Relaxed structures from a DFT study of a Si dangling bond (backed by two Si and one O) near the interface of Al2O3 on Si(001)

They can include metastable forms and reference structures, such as a clean host or a free molecule. Learned potentials proposed many of the starting structures, and made any amorphous part.

A reaction's end (Al54H5O94Si104, net moment 1 μB), relaxed in r2SCAN:
257
Lattice="10.8885 0 0 0 10.8885 0 0.0498 0.3116 31.9149" pbc="T T T"
O 4.051 7.082 0.092
Si 0.25 5.287 0.511
Si 5.12 5.911 0.531
Si 6.01 10.421 0.494
Si 8.371 2.563 0.557
Si 7.745 8.758 0.633
Si 10.699 0.415 0.694
Si 2.576 3.193 0.675
Si 3.055 8.244 0.697
Si 6.87 1.326 1.846
Si 1.393 6.955 1.794
Si 6.819 6.966 1.833
Si 1.444 1.547 1.938
Si 9.583 4.153 1.864
Si 9.497 9.681 1.892
Si 4.113 4.336 1.977
Si 4.316 9.67 1.991
Si 2.854 0.155 3.224
Si 5.523 2.835 3.15
Si 8.224 5.584 3.153
Si 0.048 8.304 3.171
Si 0.023 2.849 3.314
Si 2.717 5.657 3.304
Si 8.214 0.129 3.352
Si 5.553 8.263 3.364
Si 6.872 4.213 4.536
Si 1.432 9.672 4.543
Si 4.167 1.534 4.596
Si 1.395 4.244 4.637
Si 9.572 6.949 4.56
Si 9.581 1.497 4.677
Si 4.118 6.956 4.666
Si 6.889 9.635 4.706
Si 5.508 5.56 5.938
Si 0.088 0.124 5.957
Si 5.503 0.157 5.987
Si 2.784 2.875 5.962
Si 8.211 2.889 5.973
Si 0.037 5.609 5.97
Si 2.765 8.338 5.974
Si 8.259 8.278 6.009
Si 1.429 1.498 7.328
Si 6.868 1.52 7.348
Si 4.151 4.228 7.314
Si 9.577 4.243 7.338
Si 6.86 6.918 7.331
Si 1.417 6.966 7.334
Si 4.128 9.683 7.342
Si 9.624 9.666 7.332
Si 2.772 0.143 8.704
Si 8.257 0.146 8.681
Si 0.055 2.862 8.682
Si 5.497 2.887 8.686
Si 2.8 5.594 8.671
Si 8.224 5.588 8.705
Si 0.076 8.327 8.7
Si 5.502 8.305 8.681
Si 4.142 1.516 10.024
Si 1.432 4.23 10.023
Si 9.584 6.984 10.035
Si 6.89 9.665 10.029
Si 9.593 1.505 10.082
Si 6.867 4.227 10.06
Si 4.152 6.943 10.064
Si 1.411 9.679 10.086
Si 5.548 0.186 11.339
Si 0.068 5.619 11.34
Si 2.769 2.845 11.377
Si 8.192 2.85 11.426
Si 5.56 5.616 11.427
Si 2.773 8.297 11.409
Si 8.239 8.322 11.422
Si 0.054 0.145 11.467
Si 4.199 9.708 12.64
Si 4.192 4.177 12.678
Si 9.57 4.289 12.671
Si 1.432 1.518 12.807
Si 6.851 1.474 12.831
Si 1.38 6.942 12.766
Si 6.935 6.968 12.837
Si 9.541 9.686 12.842
Si 2.825 5.522 13.949
Si 10.863 2.938 14.014
Si 5.565 8.457 14.039
Si 2.886 11 14.046
Si 5.484 2.858 14.149
Si 8.322 5.577 14.179
Si 10.891 8.286 14.157
Si 8.167 0.142 14.27
Si 4.157 7.014 15.146
Si 1.456 4.194 15.316
Si 1.474 9.669 15.356
Si 9.535 1.651 15.495
Si 6.922 4.171 15.485
Si 4.115 1.496 15.55
Si 9.592 6.951 15.672
Si 6.762 9.682 15.71
Si 0.508 0.611 16.384
Si 5.703 5.887 16.436
Si 2.165 2.307 16.532
Si 2.713 8.128 16.575
Si 0.534 5.817 16.686
Si 8.03 2.712 17.017
Si 7.907 8.05 17.01
Si 5.611 0.464 17.065
O 1.654 6.968 17.155
O 6.744 6.856 17.308
O 6.995 1.403 17.511
O 4.64 5.064 17.491
H 3.723 5.373 17.504
H 0.184 0.337 17.824
O 3.632 8.678 17.78
O 0.426 5.062 18.146
O 2.156 2.423 18.212
O 8.451 8.697 18.387
O 8.416 3.313 18.456
O 5.205 0.431 18.73
H 4.999 4.829 18.801
Al 1.601 0.887 19.217
Al 0.987 3.655 19.21
O 1.534 10.052 19.303
Al 7.032 0.903 19.382
Al 3.688 8.311 19.454
O 8.788 0.586 19.591
O 2.433 4.711 19.623
O 0.337 2.06 19.699
Al 1.109 6.094 19.673
O 5.392 7.621 19.718
O 5.238 4.849 19.815
O 7.915 5.543 19.866
Al 8.637 9.58 19.907
O 10.674 7.264 20.041
O 2.231 7.489 20.008
Al 7.824 3.711 20.13
Al 6.322 6.214 20.137
O 6.615 2.36 20.261
O 6.929 10.168 20.304
Al 4.393 0.309 20.382
Al 0.853 8.809 20.352
O 2.848 1.132 20.498
O 0.113 4.772 20.48
Al 9.862 1.514 20.64
Al 3.758 4.472 20.7
Al 9.19 6.531 20.704
O 4.231 9.496 20.657
O 10.155 9.638 20.803
Al 5.931 8.845 20.938
O 8.1 8.022 21.061
O 9.147 3.064 21.201
O 4.137 3.051 21.643
O 5.28 0.749 21.865
O 6.143 6.483 21.868
Al 2.688 2.019 22.026
O 10.609 0.891 22.089
Al 5.88 2.506 22.054
O 6.967 4.021 22.052
Al 10.556 4.355 22.137
O 3.414 5.551 22.089
O 1.365 9.22 22.129
O 1.513 3.347 22.163
O 9.115 5.613 22.251
Al 10.605 9.993 22.527
O 6.184 9.128 22.699
Al 4.703 6.463 22.842
Al 8.198 8.383 22.847
O 7.41 1.648 22.891
Al 6.686 10.926 22.877
Al 8.375 3.098 22.98
Al 2.173 4.714 23.047
Al 7.255 5.522 23.114
O 0.719 5.642 23.071
O 9.99 8.281 23.182
O 8.338 10.159 23.23
O 3.988 7.956 23.284
O 2.085 1.068 23.368
Al 2.431 8.765 23.41
O 10.126 3.119 23.496
Al 0.3 1.653 23.674
O 5.321 2.711 23.966
Al 10.895 6.992 23.982
O 7.65 7.122 23.957
O 5.491 5.534 24.073
O 7.98 4.304 24.322
Al 4.984 9.2 24.26
O 10.684 10.796 24.282
O 2.972 4.034 24.425
O 5.781 10.826 24.484
O 1.47 7.859 24.6
O 3.24 9.866 24.585
Al 4.735 4.154 24.734
Al 9.062 10.44 24.844
Al 2.208 0.453 25.109
Al 5.111 1.411 25.095
O 1.018 1.977 25.431
O 10.246 6.145 25.38
Al 8.871 5.039 25.611
Al 7.371 7.645 25.643
O 5.689 8.287 25.636
O 3.481 1.58 25.725
O 8.522 9.01 25.713
Al 2.293 3.141 25.909
O 8.53 0.587 26.18
Al 1.959 8.378 26.259
O 7.702 6.067 26.443
O 1.48 10.174 26.423
O 4.453 4.298 26.505
O 1.84 4.915 26.506
O 5.883 2.002 26.58
O 9.87 4.197 26.825
O 3.451 7.411 26.768
Al 0.274 5.7 26.936
Al 3.369 5.671 27.092
Al 7.353 1.347 27.2
O 0.774 7.477 27.218
Al 5.174 8.085 27.419
Al 8.211 9.715 27.38
Al 4.706 2.827 27.692
O 7.225 8.252 27.688
Al 0.414 10.84 27.716
O 2.698 2.884 27.78
O 9.938 9.694 27.936
Al 9.675 2.949 28.011
O 7.962 2.623 28.193
O 5.627 6.503 28.248
Al 7.597 6.551 28.173
O 7.044 10.855 28.224
O 10.601 1.48 28.345
O 4.669 9.404 28.373
O 9.419 6.85 28.53
Al 10.614 8.105 28.508
O 0.52 5.185 28.694
O 4.408 1.319 28.771
O 3.298 5.255 28.876
O 1.783 10.901 28.922
Al 2.68 1.506 28.97
O 5.584 3.744 28.965
Al 1.897 4.162 28.996
Al 5.439 10.724 29.13
O 7.947 5.189 29.292
Al 4.993 5.372 29.429
Al 7.266 3.606 29.544
Al 9.8 5.376 29.628
O 9.908 3.486 29.694
O 1.629 2.631 29.945
O 0.542 8.55 29.904
Al 10.822 2.026 30.204
Al 1.39 9.91 30.379
O 5.705 10.908 30.837
O 0.38 0.385 31.037
O 5.544 5.54 31.032
O 7.539 3.135 31.16
O 10.293 6.003 31.159
H 8.216 8.701 31.159
H 3.457 2.898 31.51
O 2.646 9.593 31.464
O 9.784 1.956 31.883
O 1.524 4.563 31.897

A reaction's end (Al54H5O94Si104, net moment 1 μB), relaxed in r2SCAN:
257
Lattice="10.8885 0 0 0 10.8885 0 0.0498 0.3116 31.9149" pbc="T T T"
O 1.471 4.259 -0.002
O 4.05 7.099 0.089
Si 8.377 2.574 0.545
Si 0.249 5.298 0.507
Si 5.117 5.925 0.521
Si 6.011 10.434 0.488
Si 7.745 8.771 0.625
Si 10.701 0.428 0.681
Si 2.576 3.201 0.671
Si 3.055 8.26 0.693
Si 6.869 1.343 1.835
Si 1.39 6.971 1.783
Si 6.816 6.981 1.822
Si 1.443 1.559 1.932
Si 9.578 4.168 1.856
Si 9.496 9.697 1.881
Si 4.11 4.352 1.97
Si 4.317 9.687 1.984
Si 5.522 2.852 3.137
Si 8.219 5.6 3.141
Si 2.851 0.171 3.214
Si 0.046 8.32 3.158
Si 8.211 0.146 3.339
Si 0.02 2.865 3.302
Si 2.713 5.675 3.292
Si 5.553 8.28 3.354
Si 6.865 4.233 4.523
Si 9.567 6.969 4.545
Si 1.426 9.691 4.53
Si 4.162 1.555 4.581
Si 1.389 4.264 4.623
Si 9.575 1.516 4.663
Si 4.112 6.977 4.651
Si 6.885 9.655 4.693
Si 0.08 0.144 5.942
Si 2.778 2.897 5.946
Si 5.5 5.582 5.923
Si 5.496 0.178 5.97
Si 8.204 2.91 5.958
Si 0.03 5.63 5.955
Si 8.255 8.3 5.995
Si 2.759 8.359 5.959
Si 1.419 1.521 7.308
Si 6.856 1.544 7.329
Si 4.138 4.257 7.3
Si 9.568 4.266 7.32
Si 6.852 6.941 7.313
Si 1.407 6.992 7.316
Si 4.12 9.707 7.324
Si 9.615 9.691 7.319
Si 2.762 0.167 8.685
Si 8.242 0.17 8.664
Si 0.045 2.886 8.663
Si 5.487 2.917 8.665
Si 2.787 5.625 8.659
Si 8.215 5.612 8.689
Si 5.494 8.329 8.662
Si 0.067 8.351 8.687
Si 4.127 1.549 9.997
Si 1.413 4.262 10.004
Si 6.854 4.256 10.043
Si 4.144 6.976 10.05
Si 9.575 7.008 10.021
Si 6.878 9.689 10.013
Si 9.576 1.534 10.059
Si 1.402 9.704 10.073
Si 5.529 0.217 11.313
Si 0.046 5.641 11.34
Si 0.029 0.166 11.447
Si 2.76 2.885 11.355
Si 8.184 2.885 11.413
Si 5.547 5.645 11.417
Si 2.769 8.333 11.409
Si 8.229 8.345 11.415
Si 4.18 9.775 12.644
Si 4.18 4.207 12.668
Si 9.529 4.334 12.684
Si 6.839 1.497 12.796
Si 1.389 1.575 12.766
Si 1.38 6.958 12.753
Si 6.913 7.002 12.832
Si 9.535 9.705 12.838
Si 2.819 0.18 14.017
Si 10.83 2.981 14.023
Si 2.825 5.544 13.969
Si 5.54 8.499 14.035
Si 5.506 2.904 14.12
Si 8.278 5.605 14.226
Si 10.898 8.303 14.156
Si 8.144 0.161 14.251
Si 4.162 7.042 15.146
Si 1.45 4.2 15.328
Si 1.477 9.704 15.347
Si 9.499 1.672 15.479
Si 6.858 4.212 15.552
Si 9.612 6.967 15.671
Si 6.761 9.7 15.7
Si 4.258 1.841 15.84
Si 0.415 0.573 16.403
Si 2.065 2.266 16.557
Si 5.641 5.956 16.551
Si 2.72 8.156 16.587
Si 0.551 5.831 16.723
H 4.576 2.961 16.853
Si 7.958 8.098 17.007
Si 5.634 0.451 17.12
Si 7.999 2.708 17.056
O 1.591 7.056 17.102
O 6.816 6.91 17.245
O 7.043 1.348 17.545
O 4.487 5.511 17.607
H 0.078 0.302 17.83
O 3.63 8.719 17.787
O 2.106 2.376 18.219
O 0.485 5.07 18.174
H 4.766 5.013 18.421
O 8.498 8.741 18.382
O 8.397 3.31 18.484
O 5.235 0.372 18.767
Al 1.596 0.864 19.274
Al 0.979 3.635 19.26
O 1.487 10.042 19.269
Al 7.045 0.853 19.437
Al 3.773 8.209 19.429
O 8.801 0.566 19.628
O 0.331 2.039 19.734
O 2.412 4.63 19.727
Al 1.147 6.053 19.74
O 5.474 7.575 19.654
O 5.309 4.729 19.836
O 7.931 5.534 19.887
Al 8.667 9.569 19.94
O 2.266 7.461 19.983
Al 6.286 6.108 20.115
O 10.706 7.232 20.082
Al 7.767 3.705 20.164
O 6.624 2.302 20.307
Al 0.881 8.784 20.348
O 6.949 10.126 20.349
Al 4.41 0.205 20.422
O 2.869 1.061 20.516
O 0.088 4.741 20.503
Al 9.85 1.513 20.676
Al 3.844 4.417 20.666
Al 9.198 6.512 20.721
O 4.282 9.387 20.669
O 10.188 9.617 20.82
Al 6.014 8.722 20.965
O 8.131 8.023 21.082
O 9.125 3.056 21.225
O 4.126 3.006 21.674
O 6.152 6.536 21.847
O 5.274 0.702 21.895
Al 2.704 1.968 22.037
O 10.628 0.88 22.1
Al 5.87 2.473 22.069
O 6.957 4.012 22.069
O 3.437 5.506 22.071
O 1.401 9.202 22.124
O 1.477 3.256 22.236
Al 10.532 4.332 22.163
O 9.116 5.608 22.28
Al 10.644 9.98 22.536
O 6.218 9.099 22.731
Al 4.705 6.442 22.816
O 7.401 1.627 22.913
Al 8.231 8.379 22.869
Al 6.696 10.895 22.887
Al 8.355 3.081 23.006
Al 2.192 4.667 23.015
Al 7.262 5.523 23.116
O 0.739 5.61 23.06
O 10.02 8.272 23.195
O 8.364 10.155 23.245
O 4.006 7.932 23.293
O 2.115 1.005 23.374
Al 2.454 8.742 23.413
O 10.101 3.102 23.522
Al 0.336 1.669 23.658
O 5.33 2.696 23.976
Al 10.92 6.967 23.969
O 7.677 7.111 23.969
O 5.509 5.528 24.05
O 7.968 4.298 24.339
Al 5.006 9.171 24.268
O 10.72 10.787 24.29
O 2.989 4.037 24.425
O 5.789 10.803 24.5
O 1.488 7.833 24.595
O 3.249 9.818 24.627
Al 4.755 4.151 24.723
Al 9.097 10.435 24.849
Al 2.215 0.429 25.11
Al 5.119 1.392 25.096
O 1.037 1.98 25.416
O 10.266 6.131 25.373
Al 8.883 5.037 25.607
Al 7.396 7.642 25.647
O 3.49 1.561 25.726
O 5.713 8.271 25.65
O 8.547 9.006 25.723
Al 2.316 3.13 25.893
O 8.557 0.578 26.192
Al 1.985 8.38 26.242
O 1.487 10.17 26.431
O 4.479 4.299 26.497
O 1.858 4.9 26.525
O 7.727 6.07 26.454
O 5.896 1.991 26.579
O 9.885 4.2 26.826
O 3.47 7.408 26.768
Al 0.291 5.702 26.927
Al 3.394 5.67 27.079
Al 7.369 1.342 27.194
O 0.795 7.478 27.211
Al 5.192 8.084 27.423
Al 8.231 9.716 27.384
Al 4.725 2.826 27.683
O 7.244 8.26 27.706
Al 0.424 10.843 27.712
O 2.722 2.876 27.766
Al 9.686 2.95 28.002
O 9.956 9.696 27.95
O 7.975 2.623 28.185
Al 7.615 6.559 28.178
O 7.061 10.858 28.23
O 10.618 1.487 28.34
O 5.647 6.504 28.252
O 4.682 9.4 28.38
O 9.436 6.858 28.538
Al 10.639 8.105 28.505
O 0.53 5.191 28.692
O 4.425 1.321 28.772
Al 1.913 4.163 28.943
O 3.316 5.253 28.864
O 1.794 10.909 28.922
Al 2.698 1.509 28.963
O 5.6 3.743 28.962
Al 5.454 10.726 29.122
O 7.96 5.194 29.295
Al 5.007 5.37 29.421
Al 7.283 3.608 29.531
Al 9.814 5.38 29.619
O 9.915 3.488 29.689
O 1.646 2.647 29.929
O 0.564 8.546 29.909
Al 10.842 2.037 30.186
Al 1.398 9.918 30.371
O 5.71 10.915 30.834
O 0.385 0.396 31.031
O 5.541 5.546 31.031
O 7.54 3.14 31.153
O 10.292 6.008 31.157
H 8.217 8.714 31.153
H 3.458 2.903 31.511
O 2.647 9.62 31.472
O 9.79 1.97 31.881

A reaction's end (Al54H5O94Si104, net moment 1 μB), relaxed in HSE06:
257
Lattice="10.8885 0 0 0 10.8885 0 0.0498 0.3116 31.9149" pbc="T T T"
O 1.43 4.231 0.079
O 4.023 7.09 0.127
Si 0.223 5.289 0.541
Si 5.1 5.923 0.536
Si 6 10.424 0.508
Si 8.368 2.581 0.555
Si 10.693 0.456 0.688
Si 2.547 3.185 0.723
Si 3.028 8.246 0.73
Si 7.732 8.767 0.667
Si 6.866 1.336 1.846
Si 1.374 6.954 1.823
Si 9.553 4.166 1.891
Si 6.795 6.975 1.854
Si 9.494 9.707 1.896
Si 1.421 1.552 1.986
Si 4.107 4.34 1.988
Si 4.303 9.676 2.007
Si 2.842 0.157 3.246
Si 5.519 2.841 3.158
Si 8.199 5.596 3.175
Si 0.035 8.32 3.183
Si 10.889 2.863 3.339
Si 2.711 5.66 3.32
Si 8.208 0.144 3.357
Si 5.538 8.273 3.383
Si 4.161 1.541 4.605
Si 6.858 4.218 4.554
Si 9.56 6.963 4.568
Si 1.421 9.675 4.562
Si 9.565 1.505 4.697
Si 1.387 4.251 4.652
Si 4.107 6.961 4.684
Si 6.884 9.647 4.711
Si 0.079 0.131 5.971
Si 5.497 0.165 5.994
Si 2.778 2.88 5.971
Si 8.197 2.897 5.991
Si 0.028 5.622 5.977
Si 5.498 5.564 5.957
Si 2.754 8.341 5.991
Si 8.253 8.291 6.017
Si 1.424 1.503 7.335
Si 4.143 4.227 7.33
Si 9.57 4.253 7.345
Si 6.859 6.928 7.338
Si 1.407 6.969 7.348
Si 4.124 9.69 7.348
Si 9.618 9.672 7.347
Si 6.858 1.524 7.362
Si 2.77 0.148 8.713
Si 8.25 0.152 8.692
Si 0.05 2.87 8.685
Si 5.489 2.887 8.706
Si 2.793 5.596 8.682
Si 8.223 5.598 8.716
Si 0.069 8.331 8.717
Si 5.5 8.314 8.685
Si 4.136 1.511 10.048
Si 1.425 4.231 10.031
Si 6.884 9.673 10.039
Si 9.588 1.516 10.084
Si 6.862 4.238 10.066
Si 4.158 6.944 10.062
Si 9.585 6.984 10.058
Si 1.416 9.679 10.094
Si 5.542 0.177 11.374
Si 2.768 2.855 11.396
Si 8.195 2.871 11.432
Si 0.074 5.616 11.368
Si 5.554 5.619 11.444
Si 2.792 8.297 11.413
Si 8.224 8.322 11.438
Si 0.051 0.149 11.465
Si 4.187 4.186 12.704
Si 9.562 4.299 12.701
Si 4.214 9.671 12.683
Si 1.427 1.516 12.81
Si 6.845 1.509 12.83
Si 1.425 6.931 12.773
Si 9.541 9.692 12.833
Si 6.921 6.968 12.863
Si 10.856 2.94 14.042
Si 2.858 5.526 14.03
Si 0.029 8.285 14.122
Si 5.547 8.404 14.135
Si 2.889 10.987 14.053
Si 8.17 0.169 14.242
Si 5.48 2.888 14.185
Si 8.303 5.582 14.227
Si 1.449 4.185 15.345
Si 4.197 6.935 15.331
Si 1.466 9.662 15.343
Si 4.11 1.485 15.543
Si 9.523 1.649 15.502
Si 6.87 4.223 15.558
Si 9.646 6.979 15.642
Si 6.802 9.725 15.691
Si 0.489 0.595 16.381
Si 2.168 2.281 16.546
Si 2.683 8.127 16.614
Si 0.523 5.807 16.733
Si 5.797 5.94 16.725
Si 8 2.726 17.031
Si 8.077 8.198 16.981
Si 5.613 0.459 17.071
O 1.592 6.996 17.162
O 6.974 7.002 17.217
O 4.182 4.083 17.373
O 6.984 1.404 17.506
H 0.164 0.307 17.81
H 3.416 4.474 17.82
O 3.562 8.741 17.807
H 4.8 4.067 18.131
O 2.108 2.349 18.212
O 0.406 5.047 18.187
O 8.599 8.826 18.366
O 8.357 3.332 18.466
O 5.204 0.402 18.711
Al 1.004 3.622 19.235
Al 1.585 0.854 19.271
O 1.466 10.035 19.304
Al 7.019 0.902 19.393
Al 3.709 8.268 19.452
O 8.774 0.623 19.624
O 2.461 4.664 19.573
O 5.417 7.615 19.602
O 0.329 2.047 19.715
O 5.278 4.738 19.745
Al 1.117 6.057 19.723
O 7.88 5.59 19.848
Al 8.649 9.653 19.923
Al 6.213 6.131 20.019
O 2.222 7.469 19.999
Al 7.715 3.755 20.128
O 10.657 7.21 20.084
O 6.587 2.337 20.276
O 6.907 10.167 20.285
Al 4.429 0.22 20.381
Al 0.833 8.781 20.363
O 2.887 1.067 20.482
Al 3.835 4.443 20.614
O 0.249 4.686 20.561
Al 9.83 1.58 20.655
Al 9.089 6.625 20.688
O 4.277 9.415 20.674
O 10.151 9.627 20.83
Al 6.019 8.729 20.937
O 8.055 8.1 21.067
O 9.088 3.126 21.176
O 4.122 3.04 21.63
O 6.088 6.571 21.773
O 5.241 0.743 21.876
Al 2.794 1.907 22.042
Al 5.854 2.506 22.036
O 6.927 4.051 22.036
O 3.373 5.503 22.025
O 10.603 0.92 22.07
Al 10.428 4.435 22.14
O 1.361 9.193 22.122
O 9.065 5.683 22.212
O 1.517 3.125 22.372
Al 10.633 10.024 22.535
O 6.207 9.136 22.709
Al 4.646 6.462 22.754
O 7.363 1.668 22.881
Al 8.19 8.44 22.873
Al 6.66 10.931 22.886
Al 8.319 3.119 22.972
Al 2.15 4.644 23.003
O 0.698 5.602 23.058
Al 7.21 5.569 23.081
O 9.978 8.294 23.188
O 2.162 0.896 23.321
O 3.978 7.962 23.253
O 8.336 10.21 23.251
O 10.065 3.169 23.448
Al 2.419 8.756 23.411
Al 0.422 1.805 23.518
O 7.633 7.146 23.941
O 5.293 2.728 23.96
O 5.474 5.559 23.983
Al 10.894 6.991 23.954
O 7.949 4.351 24.298
Al 4.974 9.177 24.263
O 10.741 10.802 24.259
O 2.982 4.131 24.444
O 5.719 10.827 24.468
O 1.463 7.829 24.578
Al 4.748 4.194 24.706
O 3.196 9.756 24.704
Al 9.122 10.465 24.837
Al 2.144 0.433 25.077
Al 5.078 1.42 25.08
O 1.045 2.048 25.293
O 10.258 6.143 25.361
Al 8.87 5.055 25.587
Al 7.387 7.672 25.634
O 5.702 8.294 25.637
O 3.447 1.563 25.677
O 8.545 9.029 25.694
Al 2.332 3.135 25.856
O 8.53 0.582 26.185
Al 1.998 8.428 26.203
O 7.722 6.095 26.432
O 1.448 10.213 26.442
O 4.5 4.332 26.482
O 5.871 1.998 26.564
O 1.853 4.883 26.597
O 9.864 4.213 26.807
O 3.469 7.428 26.754
Al 0.276 5.736 26.921
Al 3.409 5.695 27.066
Al 7.349 1.356 27.189
O 0.797 7.51 27.182
Al 5.193 8.108 27.416
Al 8.222 9.746 27.352
O 2.761 2.869 27.721
Al 4.737 2.856 27.686
O 7.243 8.279 27.666
Al 0.416 10.852 27.75
O 9.935 9.719 27.935
Al 9.67 2.973 27.997
O 7.961 2.637 28.177
Al 7.617 6.581 28.159
O 7.053 10.874 28.226
O 10.618 1.515 28.331
O 5.654 6.532 28.251
O 4.693 9.416 28.385
O 9.433 6.886 28.531
Al 10.635 8.133 28.473
O 0.506 5.224 28.681
O 4.439 1.347 28.79
Al 1.908 4.194 28.81
O 3.327 5.266 28.838
O 1.802 10.947 28.941
Al 2.711 1.542 28.955
O 5.612 3.772 28.959
Al 5.458 10.74 29.136
O 7.964 5.22 29.282
Al 5.009 5.395 29.417
Al 7.296 3.632 29.536
Al 9.814 5.408 29.622
O 9.9 3.508 29.68
O 1.649 2.71 29.864
O 0.551 8.612 29.866
Al 10.863 2.082 30.176
Al 1.399 9.951 30.385
O 5.71 10.902 30.852
O 0.406 0.45 31.042
O 5.52 5.571 31.033
O 7.542 3.171 31.162
O 10.295 6.002 31.173
H 8.206 8.7 31.201
H 3.388 2.86 31.549
O 2.601 9.6 31.517
O 9.79 1.997 31.89
